Relaxed structures from a DFT study of one Zr atom on free-standing graphene with a six-atom hole (one ring) whose 6 rim atoms each carry one F

They can include metastable forms and reference structures, such as a clean host or a free molecule. Learned potentials proposed many of the starting structures, and made any amorphous part.

A slab (C66F6Zr), relaxed in r2SCAN+rVV10:
73
Lattice="14.7285 0 0 -7.3642 12.7552 0 0 0 14" pbc="T T F"
F 12.979 1.013 5.436
F 1.527 0.878 5.898
F 7.369 10.996 5.894
C 12.259 1.427 6.548
C 2.556 1.47 6.512
C 7.37 9.808 6.507
C 0.001 5.673 6.749
C -2.456 7.085 6.748
C 0.002 7.091 6.709
C 2.458 7.085 6.741
C -1.224 7.795 6.702
C 1.227 7.796 6.7
C -3.672 9.208 6.714
C -1.22 9.209 6.692
C 1.225 9.209 6.707
C 3.677 9.209 6.746
C -2.448 9.918 6.7
C 0.002 9.919 6.702
C 2.453 9.919 6.745
C -2.446 11.332 6.717
C 0.001 11.341 6.749
C 3.696 0.717 6.77
C 2.474 2.838 6.765
C 1.234 3.548 6.815
C -1.227 4.975 6.8
C 1.228 4.968 6.752
C -2.46 5.674 6.814
C 2.459 5.672 6.781
C -3.682 7.792 6.767
C 3.683 7.791 6.777
C 6.144 9.195 6.758
C 8.592 9.197 6.765
C -4.898 9.916 6.793
C 4.909 9.914 6.808
C 2.443 11.332 6.795
C -3.672 12.04 6.796
C -1.224 12.049 6.77
C 1.22 12.05 6.813
C 6.138 0.708 6.9
C 8.584 0.714 6.925
C 11.043 0.728 6.906
C 4.914 1.424 6.912
C 9.799 1.429 6.949
C 4.912 2.839 6.948
C 12.256 2.829 6.912
C 3.69 3.548 6.911
C -1.232 3.56 6.915
C 11.027 3.556 6.949
C 3.682 4.966 6.902
C 11.038 4.965 6.923
C 4.905 7.085 6.899
C 7.363 7.083 6.942
C 9.821 7.086 6.896
C 6.138 7.787 6.905
C 8.588 7.788 6.907
C 3.666 12.043 6.908
C 7.356 1.42 6.957
C 7.356 2.84 7.001
C 9.801 2.846 6.965
C 0.004 2.951 7.017
C 6.136 3.549 6.996
C 8.579 3.551 6.999
C 6.134 4.963 6.999
C 8.583 4.966 6.999
C 4.906 5.672 6.952
C 7.359 5.668 6.993
C 9.813 5.675 6.953
C -4.824 11.289 7.003
C 4.811 11.278 7.01
F -0.008 1.638 7.522
F 5.941 11.946 7.516
F -5.885 11.901 7.555
Zr 12.737 1.149 8.564

A slab (C66F6Zr), relaxed in r2SCAN+rVV10:
73
Lattice="14.7285 0 0 -7.3642 12.7552 0 0 0 14" pbc="T T F"
F 13.221 0.845 5.631
F 1.503 0.865 5.608
F 7.345 11.029 5.644
C 2.544 1.469 6.184
C 12.187 1.474 6.191
C 0.002 7.094 6.213
C -1.225 7.797 6.209
C 1.226 7.796 6.226
C -1.22 9.212 6.219
C 1.22 9.208 6.246
C 7.37 9.818 6.207
C 0 9.92 6.228
C -1.223 4.971 6.285
C 1.228 4.97 6.297
C -2.458 5.674 6.322
C 0.003 5.675 6.253
C 2.463 5.672 6.346
C -2.455 7.087 6.268
C 2.463 7.081 6.299
C -3.68 7.791 6.332
C -3.671 9.211 6.302
C -2.449 9.921 6.265
C 2.451 9.919 6.31
C -2.448 11.335 6.309
C -0.002 11.349 6.301
C 3.693 0.719 6.419
C 11.03 0.736 6.434
C 2.469 2.841 6.411
C 12.263 2.844 6.404
C -1.223 3.562 6.412
C 1.228 3.56 6.419
C 3.69 7.775 6.389
C 3.694 9.202 6.371
C 6.152 9.187 6.446
C 8.594 9.2 6.424
C -4.892 9.917 6.433
C 2.451 11.355 6.37
C -3.668 12.04 6.434
C -1.222 12.054 6.351
C 1.213 12.065 6.385
C 6.14 0.71 6.508
C 8.581 0.716 6.517
C 4.913 1.424 6.54
C 9.807 1.436 6.541
C 3.689 3.545 6.537
C 11.04 3.552 6.523
C 3.684 4.963 6.506
C 11.05 4.969 6.48
C 9.825 5.673 6.545
C 4.91 7.076 6.524
C 9.828 7.086 6.491
C 8.595 7.787 6.54
C 4.924 9.905 6.502
C 3.675 12.069 6.496
C 7.357 1.421 6.566
C 4.913 2.838 6.576
C 7.363 2.841 6.621
C 9.814 2.845 6.567
C 0.001 2.943 6.649
C 6.14 3.546 6.621
C 8.586 3.551 6.614
C 6.14 4.958 6.625
C 8.593 4.962 6.614
C 4.908 5.663 6.57
C 7.367 5.662 6.621
C 7.371 7.078 6.582
C 6.146 7.777 6.554
C -4.815 11.286 6.667
C 4.823 11.291 6.828
F 0 1.747 7.243
F -5.851 11.886 7.258
F 5.897 11.913 7.383
Zr 3.431 10.488 8.392

A slab (C66F6Zr, net moment 2 μB), relaxed in r2SCAN+rVV10:
73
Lattice="14.7285 0 0 -7.3642 12.7552 0 0 0 14" pbc="T T F"
F 1.55 0.896 5.313
F 13.177 0.897 5.313
F 7.364 10.962 5.313
C 2.564 1.482 5.968
C 12.163 1.481 5.966
C 7.363 9.792 5.97
C 0 7.091 6.148
C -1.228 7.795 6.149
C 1.225 7.796 6.148
C -1.224 9.209 6.148
C 1.223 9.209 6.147
C -0.001 9.92 6.147
C 3.698 0.722 6.24
C 11.029 0.721 6.234
C 2.475 2.844 6.238
C 12.253 2.843 6.237
C -1.228 4.97 6.192
C 1.228 4.971 6.192
C -2.461 5.672 6.249
C -0.001 5.674 6.17
C 2.459 5.672 6.248
C -2.457 7.085 6.204
C 2.456 7.085 6.203
C -3.684 7.79 6.25
C 3.681 7.789 6.249
C -3.675 9.206 6.193
C 3.673 9.205 6.192
C 6.138 9.189 6.24
C 8.587 9.191 6.243
C -2.452 9.919 6.169
C 2.45 9.918 6.169
C -2.447 11.334 6.191
C -0.001 11.34 6.201
C 2.445 11.333 6.189
C -1.225 12.049 6.248
C 1.221 12.05 6.245
C -1.232 3.553 6.258
C 1.231 3.554 6.26
C -4.905 9.912 6.262
C 4.901 9.911 6.259
C -3.673 12.046 6.26
C 3.671 12.046 6.254
C 6.141 0.706 6.397
C 8.586 0.706 6.394
C 4.917 1.425 6.411
C 9.808 1.424 6.407
C 0 2.942 6.43
C 3.691 3.549 6.411
C 11.035 3.548 6.41
C 3.681 4.966 6.399
C 11.045 4.965 6.398
C 4.904 7.083 6.401
C 9.823 7.083 6.4
C 6.136 7.784 6.414
C 8.588 7.784 6.415
C -4.817 11.284 6.432
C 4.815 11.284 6.427
C 7.362 1.415 6.463
C 4.914 2.838 6.462
C 7.363 2.835 6.529
C 9.812 2.838 6.46
C 6.139 3.546 6.527
C 8.586 3.546 6.526
C 6.136 4.96 6.531
C 8.59 4.96 6.531
C 4.905 5.671 6.467
C 7.362 5.664 6.529
C 9.82 5.671 6.466
C 7.363 7.079 6.465
F 0 1.657 6.941
F -5.929 11.926 6.942
F 5.928 11.927 6.937
Zr 14.711 0.005 8.687

A slab (C66F6Zr, net moment 2 μB), relaxed in r2SCAN+rVV10:
73
Lattice="14.7285 0 0 -7.3642 12.7552 0 0 0 14" pbc="T T F"
F 13.825 0.29 5.148
F 1.552 0.849 5.886
F 7.277 11.036 6.302
C 2.598 1.516 6.502
C 2.451 2.876 6.692
C 1.172 3.562 6.71
C 3.712 0.746 6.771
C -0.046 2.869 6.781
C 1.201 4.981 6.788
C -0.02 5.696 6.812
C -0.016 7.115 6.814
C -1.24 7.822 6.814
C 1.209 7.819 6.842
C -3.688 9.235 6.84
C -1.232 9.234 6.797
C -2.461 9.942 6.79
C -0.009 9.944 6.825
C -2.443 11.356 6.77
C -3.661 12.067 6.828
C -1.22 12.076 6.837
C 4.923 1.451 6.938
C -1.241 3.589 6.911
C 3.672 3.568 6.918
C -1.249 4.999 6.875
C -2.479 5.705 6.937
C 2.433 5.686 6.879
C -2.475 7.115 6.875
C 2.434 7.1 6.9
C -3.699 7.818 6.913
C 1.209 9.233 6.87
C 7.327 9.816 6.898
C -0.001 11.367 6.866
Zr -0.387 0.668 6.997
C 6.145 0.732 6.964
C 4.901 2.863 6.988
C 3.66 4.984 6.979
C 11.026 4.999 7.049
C 3.657 7.799 7.002
C 3.644 9.216 7.028
C 8.573 9.223 7.03
C -4.911 9.942 6.954
C 2.434 9.942 6.979
C 1.217 12.076 6.991
C 8.586 0.735 7.094
C 7.361 1.441 7.07
C 7.351 2.862 7.129
C 12.24 2.869 7.085
C 6.127 3.569 7.097
C 11.022 3.581 7.114
C 6.12 4.979 7.143
C 4.884 5.683 7.101
C 9.803 5.701 7.107
C 4.88 7.093 7.129
C 9.807 7.112 7.068
C 8.574 7.81 7.138
C 6.108 9.204 7.144
C -4.8 11.318 7.085
C 2.437 11.359 7.053
C 9.813 1.449 7.192
C 12.266 1.475 7.216
C 9.804 2.864 7.171
C 8.573 3.57 7.163
C 8.573 4.984 7.162
C 7.347 5.684 7.175
C 7.347 7.101 7.183
C 6.114 7.793 7.199
C 4.861 9.912 7.198
C 11.056 0.765 7.276
C 3.645 12.069 7.286
C 4.75 11.261 7.474
F -5.827 11.974 7.686
F 5.847 11.829 8.097
F 0.186 0.913 8.852

A slab (C66F6Zr, net moment 2 μB), relaxed in r2SCAN+rVV10:
73
Lattice="14.7285 0 0 -7.3642 12.7552 0 0 0 14" pbc="T T F"
F 6.061 10.494 4.971
F 0.327 0.043 5.491
Zr 6.666 11.496 6.467
F 13.303 0.914 7.227
F 1.52 0.931 7.439
C 12.165 1.484 7.749
C 4.862 11.301 7.699
C 7.364 9.875 7.809
C 3.669 12.015 7.821
C 11.019 0.706 7.85
C 6.142 9.18 7.928
C 4.873 9.904 7.876
C 3.663 9.193 8.029
C 2.441 9.911 8.04
C 2.439 11.327 8.002
C 9.808 1.412 8.096
C 2.548 1.484 8.077
C 12.256 2.833 8.065
C -1.232 4.962 8.117
C -2.466 5.665 8.112
C -2.465 7.078 8.094
C -0.009 7.087 8.123
C -3.691 7.782 8.109
C -1.234 7.791 8.094
C 1.215 7.79 8.126
C 6.127 7.779 8.143
C -3.684 9.203 8.103
C -1.233 9.203 8.109
C 1.213 9.203 8.094
C 8.56 9.197 8.066
C -2.462 9.913 8.127
C -0.01 9.911 8.108
C -0.01 11.333 8.143
C 1.215 12.039 8.112
C 8.582 0.698 8.177
C 9.81 2.825 8.189
C -1.233 3.548 8.192
C 11.03 3.537 8.175
C 1.217 4.964 8.216
C 11.038 4.958 8.194
C -0.008 5.668 8.152
C 9.814 5.663 8.237
C 2.446 7.077 8.177
C 4.898 7.076 8.221
C 7.354 7.076 8.215
C 9.812 7.077 8.192
C 3.669 7.78 8.152
C 8.578 7.783 8.182
C -4.914 9.901 8.162
C -2.461 11.326 8.176
C -1.232 12.042 8.21
C 3.688 0.714 8.289
C 6.138 0.699 8.332
C 7.363 1.407 8.306
C 2.466 2.846 8.335
C 7.362 2.829 8.344
C 8.583 3.537 8.29
C 1.217 3.553 8.326
C 8.584 4.951 8.295
C 2.45 5.666 8.25
C 4.902 5.668 8.344
C 7.359 5.658 8.306
C -3.688 12.033 8.265
C 4.913 1.417 8.401
C 4.911 2.833 8.428
C 3.689 3.547 8.433
C 6.14 3.54 8.398
C 3.678 4.965 8.373
C 6.135 4.954 8.366
C -4.849 11.273 8.395
C -0.019 2.928 8.479
F -5.952 11.876 8.871
F -0.057 1.708 9.029
